Relaxed structures: Zn0.625Cd0.375Se/Cd0.4375Mg0.5625S0.875Se0.125 on Zn0.75Cd0.25Se(001)

Each layer is strained to the substrate's lattice, and an alloy is one quasirandom cell.

Bulk Zn0.625Cd0.375Se, strained in its (001) plane (Zn0.625Cd0.375Se), relaxed in r2SCAN+rVV10:
{"group": "Pm", "cell": {"a": 8.152, "b": 8.152, "c": 11.791, "beta": 90.0}, "sites": [["Cd", "1a", 0.4908, 0, 0.5578], ["Cd", "1b", 0.0075, 0.5, 0.5564], ["Cd", "1b", 0.4904, 0.5, 0.5571], ["Cd", "1b", 0.4977, 0.5, 0.0679], ["Cd", "2c", 0.7552, 0.2441, 0.8187], ["Se", "1a", 0.2339, 0, 0.6946], ["Se", "1a", 0.25, 0, 0.1871], ["Se", "1a", 0.7503, 0, 0.1826], ["Se", "1a", 0.763, 0, 0.6752], ["Se", "1b", 0.2368, 0.5, 0.1978], ["Se", "1b", 0.2486, 0.5, 0.7062], ["Se", "1b", 0.749, 0.5, 0.6867], ["Se", "1b", 0.7651, 0.5, 0.1934], ["Se", "2c", 0.0023, 0.2358, 0.4281], ["Se", "2c", 0.0125, 0.25, 0.9517], ["Se", "2c", 0.4871, 0.2357, 0.9406], ["Se", "2c", 0.4998, 0.2497, 0.4171], ["Zn", "1a", 0.0039, 0, 0.0679], ["Zn", "1a", 0.0058, 0, 0.5568], ["Zn", "1a", 0.496, 0, 0.0674], ["Zn", "1b", 0.0049, 0.5, 0.0685], ["Zn", "2c", 0.2443, 0.2452, 0.8189], ["Zn", "2c", 0.2463, 0.2451, 0.3071], ["Zn", "2c", 0.7558, 0.2451, 0.3061]]}

Bulk Cd0.4375Mg0.5625S0.875Se0.125, strained in its (001) plane (7 Cd, 9 Mg, 14 S and 2 Se atoms), relaxed in r2SCAN+rVV10:
32
Lattice="8.1515 0 0 0 8.1515 0 0 0 11.5709" pbc="T T T"
Mg 4.086 4.072 0.704
Cd 0.033 8.143 0.686
Cd 4.055 8.151 0.656
Cd 8.124 4.074 0.753
S 2.106 4.114 2.141
S 6.026 4.059 2.204
S 2.055 8.109 2.213
Se 6.108 0.014 2.285
Mg 6.029 6.027 3.644
Mg 2.123 6.088 3.591
Cd 2.059 2.057 3.658
Mg 6.089 2.125 3.7
Se 0.009 6.039 5.024
S 8.099 2.12 5.085
S 4.068 6.104 5.099
S 4.129 2.059 5.155
Cd 8.112 0.035 6.536
Mg 4.102 4.097 6.526
Mg 4.114 8.147 6.486
Mg 8.126 4.04 6.587
S 2.053 4.064 7.846
S 2.111 0.001 7.891
S 6.035 0.007 8.017
S 6.099 4.081 7.967
Cd 2.058 2.048 9.377
Mg 6.088 2.06 9.372
Cd 2.06 6.091 9.364
Mg 6.106 6.108 9.366
S 8.097 2.049 10.777
S 4.129 2.109 10.831
S 4.139 6.038 10.822
S 8.104 6.093 10.77

A superlattice of the two layers (18 Cd, 13 Mg, 20 S, 28 Se and 17 Zn atoms), relaxed in r2SCAN:
96
Lattice="8.1515 0 0 0 8.1515 0 0 0 35.0447" pbc="T T T"
Zn 4.09 8.145 0.712
Zn 8.136 0.047 0.756
Zn 8.15 4.025 0.788
Cd 4.081 4.093 0.792
Se 2.044 0.009 2.109
Se 6.108 0.002 2.16
Se 1.925 4.068 2.273
Se 6.231 4.075 2.306
Zn 2.015 1.987 3.569
Zn 6.144 1.995 3.621
Zn 2.003 6.164 3.554
Zn 6.157 6.159 3.618
Se 4.053 2.033 4.92
Se 4.051 6.118 4.9
Se 0.033 1.92 5.024
Se 0.036 6.231 5.027
Cd 0.062 4.074 6.548
Zn 0.05 0.001 6.552
Cd 3.986 4.083 6.568
Cd 3.989 8.144 6.579
Se 6.22 8.15 7.952
Se 6.106 4.077 8.096
Se 1.897 8.15 8.196
Se 2.017 4.077 8.338
Zn 1.983 1.994 9.67
Cd 6.166 1.986 9.657
Zn 1.982 6.157 9.673
Cd 6.166 6.166 9.661
Se 3.972 1.901 11.093
Se 3.971 6.251 11.097
Se 0.101 2.027 11.255
Se 0.101 6.125 11.258
Zn 4.031 0.002 12.628
Zn 0.042 4.075 12.627
Cd 4.053 4.075 12.557
Zn 0.039 0.001 12.661
Se 6.101 0.003 13.999
Se 2.048 0.001 14.087
Se 1.956 4.076 14.129
Se 6.21 4.074 14.062
Zn 6.128 2.022 15.431
Zn 6.12 6.131 15.421
Zn 2.029 2.034 15.476
Zn 2.037 6.118 15.477
Se 8.145 2.031 16.846
Se 4.087 2.105 16.819
Se 4.092 6.046 16.825
Se 8.14 6.124 16.828
Cd 4.042 0.005 18.389
Mg 4.087 4.068 18.46
Cd 8.137 4.087 18.506
Cd 0.043 8.144 18.496
S 2.12 4.126 19.915
Se 6.085 0.016 20.049
S 6.028 4.063 19.959
S 2.076 8.111 20.006
Cd 2.069 2.067 21.438
Mg 6.027 6.029 21.411
Mg 2.131 6.093 21.38
Mg 6.095 2.128 21.462
Se 0.006 6.03 22.797
S 4.145 2.052 22.929
S 8.098 2.112 22.855
S 4.078 6.1 22.879
Cd 8.11 0.026 24.319
Mg 4.107 4.085 24.29
Mg 4.111 8.142 24.268
Mg 8.128 4.024 24.358
S 2.06 4.064 25.613
S 2.114 0.004 25.679
S 6.099 4.07 25.737
S 6.029 0 25.806
Mg 6.092 6.09 27.145
Cd 2.076 2.061 27.166
Mg 6.087 2.057 27.155
Cd 2.074 6.084 27.15
S 8.099 6.078 28.536
S 4.142 2.124 28.639
S 8.099 2.073 28.55
S 4.145 6.021 28.63
Cd 0.031 8.144 29.996
Cd 4.069 8.149 30.025
Mg 4.096 4.071 30.12
Cd 8.123 4.083 30.126
S 2.097 4.123 31.541
S 2.035 8.107 31.54
Se 6.141 0.016 31.634
S 6.044 4.062 31.623
Cd 2.023 2.032 33.018
Mg 2.085 6.124 32.961
Mg 6.063 6.057 33.032
Mg 6.13 2.099 33.085
S 4.059 6.214 34.405
S 4.123 1.945 34.454
S 8.111 2.056 34.53
Se 0.014 6.093 34.475
